Relaxed structures: amorphous Si41.5Al40.5Y18 oxide

A learned potential made each cell by melting and quenching, and set its density. DFT then relaxed only the atoms.

A cell of the glass (Al12O51Si12Y6), relaxed in r2SCAN:
81
Lattice="10.2736 0 0 0 10.2736 0 0 0 10.2736" pbc="T T T"
O 8.154 6.572 0.033
Al 6.766 5.585 0.143
O 3.188 8.435 0.277
O 1.347 1.749 0.48
O 5.703 9.322 0.611
Si 7.115 10.127 0.572
O 0.187 4.423 0.705
Si 1.635 8.137 0.74
Al 3.385 2.023 0.759
Y 3.77 5.653 1.222
O 7.615 2.877 1.346
O 1.106 9.489 1.393
O 6.017 4.781 1.589
O 1.68 6.759 1.554
Si 1.206 0.781 1.834
O 4.866 2.419 1.82
O 7.585 0.174 2.035
Al 0.685 5.29 2.102
Si 6.244 3.273 2.156
O 2.767 1.089 2.276
O 10.203 0.989 2.777
O 1.994 4.393 2.886
O 4.42 6.682 2.935
Al 8.902 10.093 3.12
O 9.794 5.845 3.24
O 9.424 8.476 3.246
O 6.432 2.911 3.714
Y 4.182 1.725 3.928
Si 9.739 7.175 4.144
O 5.983 8.474 4.126
Si 4.737 7.394 4.301
Al 2.073 3.782 4.515
O 7.956 0.164 4.639
O 1.945 1.997 4.74
O 3.859 3.726 4.752
O 0.97 7.369 4.825
O 3.498 8.322 4.836
Si 6.588 9.622 5.1
O 5.467 0.543 5.3
O 8.647 7.011 5.318
Y 7.783 2.417 5.399
O 4.976 6.337 5.561
Si 2.049 8.288 5.566
O 1.556 9.815 5.557
O 1.082 4.351 5.816
Al 4.832 4.586 5.889
Si 1.701 1.078 6.094
O 6.372 3.849 6.34
O 6.815 8.923 6.547
O 0.27 1.316 6.842
Al 7.941 7.535 6.777
O 3.108 1.249 6.912
O 8.957 3.9 6.963
O 2.316 7.742 7.098
O 7.305 1.377 7.19
Si 0.234 4.429 7.155
O 4.019 4.623 7.45
Y 5.1 0.77 7.559
Al 7.411 4.583 7.563
O 6.999 6.272 7.596
O 0.094 5.917 7.744
Y 4.611 6.867 7.922
O 9.066 8.335 7.875
Y 8.975 0.35 7.995
Al 1.342 6.942 8.324
O 1.15 3.646 8.385
O 4.708 9.065 8.479
Al 2.842 4.335 8.702
O 2.629 6.046 9.121
O 7.156 3.99 9.29
O 9.193 2.231 9.515
Al 9.006 7.846 9.582
O 0.62 7.894 9.704
O 3.931 0.753 9.903
O 6.822 1.211 9.855
O 5.238 6.237 9.887
Si 7.709 2.604 10.042
Al 0.434 3.079 10.001
O 8.341 9.445 10.018
Si 4.338 9.461 10.014
O 3.305 3.598 10.216

A cell of the glass (Al13O53Si13Y5), relaxed in r2SCAN:
84
Lattice="10.3719 0 0 0 10.3719 0 0 0 10.3719" pbc="T T T"
O 0.331 7.719 0.119
O 8.063 9.519 0.217
O 7.512 4.422 0.335
Al 9.159 0.542 0.404
O 8.308 2.137 0.498
O 4.03 1.371 0.6
Si 7.047 5.974 0.632
Al 5.685 1.154 0.835
O 1.576 1.95 0.922
O 5.514 6.16 0.999
O 1.969 5.415 1.085
Al 7.93 3.413 1.794
Y 0.105 6.585 1.766
O 6.104 2.598 1.925
O 8.076 6.292 1.853
O 5.921 10.179 1.866
O 9.739 0.657 2.107
Y 3.726 6.292 2.087
Al 1.027 1.296 2.367
O 9.547 3.967 2.434
O 3.907 8.669 2.806
O 1.852 7.348 3.035
O 9.354 8.207 2.988
Si 5.421 9.377 3.146
O 1.378 9.999 3.108
O 4.305 4.489 3.249
Si 5.552 3.403 3.285
Al 7.885 7.279 3.259
O 7.035 4.135 3.422
O 6.414 8.132 3.414
Al 9.836 9.795 3.353
Si 2.427 8.767 3.565
O 0.988 2.442 3.722
Si 10.315 3.678 3.836
O 0.809 4.957 4.421
O 5.135 10.258 4.435
O 5.085 2.546 4.569
O 8.356 6.348 4.685
O 9.126 3.371 4.943
O 9.119 10.299 4.852
Al 7.852 4.696 4.954
O 2.565 8.942 5.149
Y 3.085 3.864 5.257
Al 4.642 1.086 5.548
O 0.075 7.849 5.731
Al 0.477 6.126 5.79
O 3.043 1.764 5.927
Y 8.369 8.569 6.091
O 6.818 4.447 6.242
O 6.343 7.985 6.226
Al 1.27 9.019 6.289
Y 9.328 1.53 6.371
O 2.141 6.192 6.457
O 0.78 0.269 6.707
O 4.274 4.4 6.823
O 9.923 5.262 6.997
O 5.171 0.594 7.139
O 0.833 2.947 7.091
O 7.769 0.319 7.303
Al 1.928 1.511 7.262
Si 5.751 4.598 7.432
Si 5.573 7.628 7.54
O 3.987 7.876 7.601
Si 2.615 7.025 7.773
Si 10.251 4.01 7.948
O 1.525 8.296 7.951
Si 6.364 0.28 8.114
O 5.828 6.136 8.06
O 8.926 3.09 8.255
O 9.004 8.428 8.301
O 6.157 3.57 8.583
O 6.327 8.904 8.623
O 2.524 1.282 8.821
O 2.7 6.106 9.082
Al 0.233 8.832 9.194
O 0.587 4.492 9.333
Al 7.552 3.026 9.433
Si 7.825 8.466 9.441
O 6.426 1.116 9.513
O 10.346 0.117 9.603
O 7.556 6.947 9.828
O 3.04 3.605 9.881
Si 2.062 4.869 9.93
Si 2.788 2.005 10.221

A cell of the glass (Al12O51Si12Y6), relaxed in r2SCAN:
81
Lattice="10.2736 0 0 0 10.2736 0 0 0 10.2736" pbc="T T T"
O 1.781 2.19 0.033
Si 3.473 8.676 0.053
O 3.697 3.892 0.197
O 7.328 3.942 0.227
O 6.515 9.165 0.539
O 10.144 7.077 0.742
Y 8.276 0.096 0.838
O 0.294 0.326 0.902
Y 3.596 1.768 1.35
Si 3.818 4.833 1.525
Si 6.559 4.041 1.617
O 2.783 6.027 1.565
O 3.824 8.282 1.602
O 5.4 5.231 1.654
O 5.709 2.616 1.841
Al 9.945 7.458 2.443
Y 5.824 8.771 2.529
O 9.227 9.101 2.521
Al 0.637 10.011 2.583
O 3.38 3.753 2.691
O 2.3 0.495 2.771
Al 2.725 7.368 2.758
O 1.234 8.291 2.797
O 7.291 0.481 2.863
O 7.503 4.195 2.903
O 4.726 0.527 3.013
Al 6.087 1.652 3.273
O 9.43 6.48 3.748
Si 3.401 0.066 3.904
O 10.224 0.783 3.89
Al 2.44 4.404 4.044
O 7.051 7.864 3.985
O 1.061 3.353 4.056
O 3.534 8.714 4.086
O 2.566 6.211 4.18
Al 7.597 3.697 4.552
Y 8.36 9.777 4.609
Si 0.157 2.214 4.718
O 6.141 2.658 4.711
Al 8.135 6.768 4.844
O 8.913 2.689 4.967
O 3.475 0.902 5.244
O 3.441 3.988 5.484
O 7.543 5.154 5.636
O 6.345 10.253 5.556
Y 2.65 7.71 5.901
O 0.816 1.75 6.148
O 8.535 7.846 6.186
Y 4.726 2.139 6.361
O 1.424 9.354 6.379
O 4.83 8.198 6.633
O 1.31 5.117 6.704
Si 2.877 4.629 6.847
Si 5.751 9.537 6.845
O 9.254 10.258 6.793
Si 0.584 0.342 6.926
Si 7.525 4.975 7.327
O 3.623 6.013 7.257
Al 8.587 8.826 7.634
O 7.189 3.432 7.739
O 4.982 0.381 7.772
O 9.062 5.27 7.774
O 3.174 3.415 7.887
O 6.448 6.018 7.888
Al 4.993 6.941 7.926
Si 0.362 5.435 8.036
O 6.848 9.118 8.032
O 0.695 6.981 8.389
O 0.945 0.635 8.488
O 0.918 4.497 9.192
O 9.42 8.831 9.216
Al 7.664 2.704 9.327
O 4.378 7.835 9.286
Al 2.338 3.595 9.433
Al 5.764 10.111 9.433
O 6.785 1.243 9.708
O 9.277 1.96 9.738
Si 0.4 7.88 9.741
Si 0.482 1.297 9.881
O 1.875 8.576 10.027
O 4.062 10.238 10.245

A cell of the glass (Al11O50Si13Y5), relaxed in r2SCAN:
79
Lattice="10.1986 0 0 0 10.1986 0 0 0 10.1986" pbc="T T T"
O 7.009 4.91 0.154
Y 2.361 4.591 0.533
O 8.732 1.244 0.676
O 1.231 2.334 0.733
O 5.593 2.926 0.911
Al 9.767 3.031 0.882
O 4.099 8.32 0.903
O 3.889 0.928 1.005
Al 1.981 0.786 1.079
O 6.646 7.411 1.087
Si 5.477 1.331 1.189
O 4.423 5.579 1.18
Si 6.769 3.945 1.407
O 9.338 6.978 1.43
Si 5.018 7.131 1.41
O 0.438 4.548 1.653
O 1.705 6.759 1.746
O 8.225 3.373 1.896
Si 7.96 7.657 2.086
Si 0.321 6.058 2.169
Al 8.2 0.66 2.32
O 8.285 9.166 2.34
O 6.46 1.086 2.477
O 1.5 10.173 2.583
O 6.285 4.488 2.885
Y 2.72 8.359 2.912
Al 4.711 5.263 3.044
O 4.798 7.052 3.048
O 9.29 1.446 3.435
O 7.751 6.891 3.489
O 1.823 2.372 3.655
O 0.063 6.106 3.736
O 3.572 4.253 3.766
Al 0.799 0.985 3.921
Y 7.888 3.118 4.16
Si 8.908 6.454 4.544
Si 2.977 2.961 4.591
O 4.214 1.853 4.853
O 2.545 7.694 4.861
O 8.41 5.073 5.192
O 1.157 0.164 5.38
O 9.342 7.615 5.532
O 6.675 2.03 5.717
O 8.532 10.153 5.847
O 9.14 2.735 6.018
O 2.404 3.295 6.047
O 4.873 7.424 6.096
Si 5.167 1.533 6.156
Si 3.267 7.426 6.261
Si 8.978 8.807 6.544
Al 8.132 1.448 6.609
O 5.333 10.17 6.585
Al 9.091 4.335 6.695
Al 5.831 8.553 6.94
O 2.827 6.036 6.964
Al 1.573 9.907 6.956
O 0.344 5.107 7.144
O 7.587 8.248 7.259
O 2.813 8.634 7.342
O 4.615 2.301 7.458
Al 2.886 2.563 7.539
O 0.054 8.983 7.586
O 7.747 4.555 7.765
Si 1.736 5.298 7.878
O 2.33 0.947 7.969
O 8.002 1.246 8.302
O 2.411 3.943 8.598
O 5.609 8.262 8.707
Al 7.297 7.868 9.06
Si 8.211 4.975 9.23
O 8.523 6.599 9.181
Y 3.86 9.635 9.2
O 1.523 6.167 9.279
Si 7.841 0.532 9.691
O 9.391 3.977 9.663
Y 0.333 8.013 9.67
O 8.315 9.164 9.709
O 6.221 0.533 10.134
O 1.788 9.569 10.179

A cell of the glass (Al13O51Si12Y5), relaxed in r2SCAN:
81
Lattice="10.2362 0 0 0 10.2362 0 0 0 10.2362" pbc="T T T"
O 8.491 3.988 0.116
Al 0.528 7.101 0.059
Al 1.441 1.916 0.217
O 3.957 9.506 0.263
O 8.628 0.289 0.388
O 3.196 1.887 0.411
O 2.031 7.768 0.677
O 6.871 8.61 0.846
O 6.945 6.002 0.928
O 4.197 4.659 1.145
O 1.175 3.427 1.177
O 10.049 5.976 1.258
O 0.887 0.571 1.437
Al 9.805 4.122 1.484
O 9.147 2.258 1.573
Si 9.519 0.675 1.773
Si 6.517 7.322 1.775
Y 2.78 9.556 2.134
Y 3.204 3.149 2.253
O 4.986 7.416 2.346
O 3.992 1.002 2.881
Al 9.275 6.45 2.866
O 7.651 7.262 2.974
O 8.969 10.141 3.022
O 9.061 4.639 3.064
Al 3.851 6.465 3.51
O 0.14 7.462 3.744
O 5.075 3.143 3.842
O 2.692 5.022 3.812
O 2.748 7.866 3.836
O 6.506 0.829 3.863
Si 5.045 1.488 4.019
O 1.735 2.606 4.083
O 1.264 9.89 4.329
Al 8.143 0.581 4.435
O 5.253 6.03 4.477
Si 1.276 8.254 4.543
Al 9.039 3.761 4.619
O 9.328 1.948 4.696
Al 0.842 1.302 4.937
Si 1.794 4.07 4.86
Al 5.753 4.418 4.877
Y 6.619 7.933 5.039
O 0.286 4.481 5.24
O 7.418 3.927 5.338
O 4.335 1.186 5.45
O 8.195 9.681 5.785
O 7.972 6.792 5.977
O 2.592 3.771 6.238
O 1.16 7.873 6.155
O 5.364 9.146 6.313
O 6.613 1.27 6.624
O 1.065 1.5 6.633
O 5.073 4.341 6.561
Si 5.156 0.449 6.656
O 3.036 6.177 6.874
Si 3.566 4.665 7.129
Al 7.959 0.298 7.441
Y 6.857 3.366 7.447
Si 2.023 7.305 7.455
Y 9.033 7.588 7.516
O 9.705 10.126 7.884
O 4.576 0.908 8.088
Si 0.638 0.968 8.062
O 2.873 8.393 8.224
O 0.839 6.77 8.495
O 7.865 1.839 8.565
O 8.051 5.843 8.584
O 7.479 9.177 8.555
O 3.57 4.334 8.717
O 1.87 0.575 9.037
O 0.125 2.141 9.211
O 6.045 4.396 9.413
Al 3.602 0.633 9.452
O 4.515 6.618 9.655
Al 3.45 7.971 9.82
Si 4.526 5.033 9.875
Si 7.451 5.185 9.884
Al 8.736 2.188 9.996
O 9.325 8.093 10.033
Si 8.042 9.064 10.069

A cell of the glass (Al12O51Si12Y6), relaxed in r2SCAN:
81
Lattice="10.2736 0 0 0 10.2736 0 0 0 10.2736" pbc="T T T"
O 4.743 8.942 0.034
O 3.875 5.279 0.164
Si 5.49 5.143 0.353
O 10.26 9.181 0.651
O 8.23 4.455 0.774
O 2.317 0.363 0.866
O 6.058 0.691 0.878
Al 8.622 8.481 1.012
Si 1.106 3.849 1.598
Si 1.174 9.716 1.571
O 5.793 5.189 1.927
O 1.194 5.423 1.921
O 2.079 8.456 2.008
O 8.227 10.051 2.033
O 10.011 3.118 2.061
Y 4.13 9.434 2.075
O 2.381 3.108 2.245
Si 8.475 3.679 2.181
Si 6.994 0.823 2.252
O 7.513 2.347 2.34
O 8.733 7.795 2.773
O 4.326 7.473 2.893
O 0.614 0.107 2.96
O 5.869 0.215 3.318
O 8.319 4.777 3.317
Al 5.184 6.027 3.33
Y 2.177 6.719 3.299
Al 9.3 9.43 3.469
Al 3.201 3.483 3.706
O 4.734 2.688 3.849
Al 8.205 6.398 3.862
O 3.727 5.187 4.014
O 3.345 9.899 4.226
O 8.528 0.236 4.521
O 6.467 6.546 4.526
Al 1.614 10.103 4.527
O 0.51 8.654 4.61
Al 4.963 10.27 4.871
O 7.169 2.48 5.083
O 2.065 3.405 5.099
Si 5.577 2.693 5.218
O 9.169 6.713 5.24
O 9.689 2.461 5.42
Si 8.395 1.485 5.519
O 1.584 6.501 5.471
Si 0.242 7.408 5.735
O 1.464 0.955 5.792
O 5.893 9.102 5.802
Si 0.962 2.484 5.941
O 5.058 1.323 6.018
Al 6.052 7.342 6.127
O 5.159 3.849 6.246
Y 3.163 5.077 6.42
O 8.041 0.742 6.913
O 4.575 6.784 6.894
O 0.069 8.015 7.185
Al 6.96 9.687 7.172
O 0.914 3.165 7.403
O 7.131 7.883 7.534
Y 4.99 2.393 8.126
O 3.458 3.873 8.204
O 6.033 0.154 8.49
O 7.982 5.316 8.495
O 2.119 6.157 8.685
Al 0.248 2.591 8.913
O 3.548 1.169 8.984
Y 3.992 7.362 8.95
O 2.346 9.016 9.05
O 0.841 0.981 9.112
O 8.793 2.832 9.091
Al 7.555 6.951 9.06
Y 0.568 7.669 9.146
Si 2.281 0.344 9.428
Si 7.89 4.089 9.509
Al 2.566 4.629 9.451
O 6.171 3.837 9.747
O 5.979 6.48 9.81
Si 6.055 9.824 9.978
O 8.966 7.141 10.128
O 7.323 8.851 10.108
O 1.209 3.686 10.169
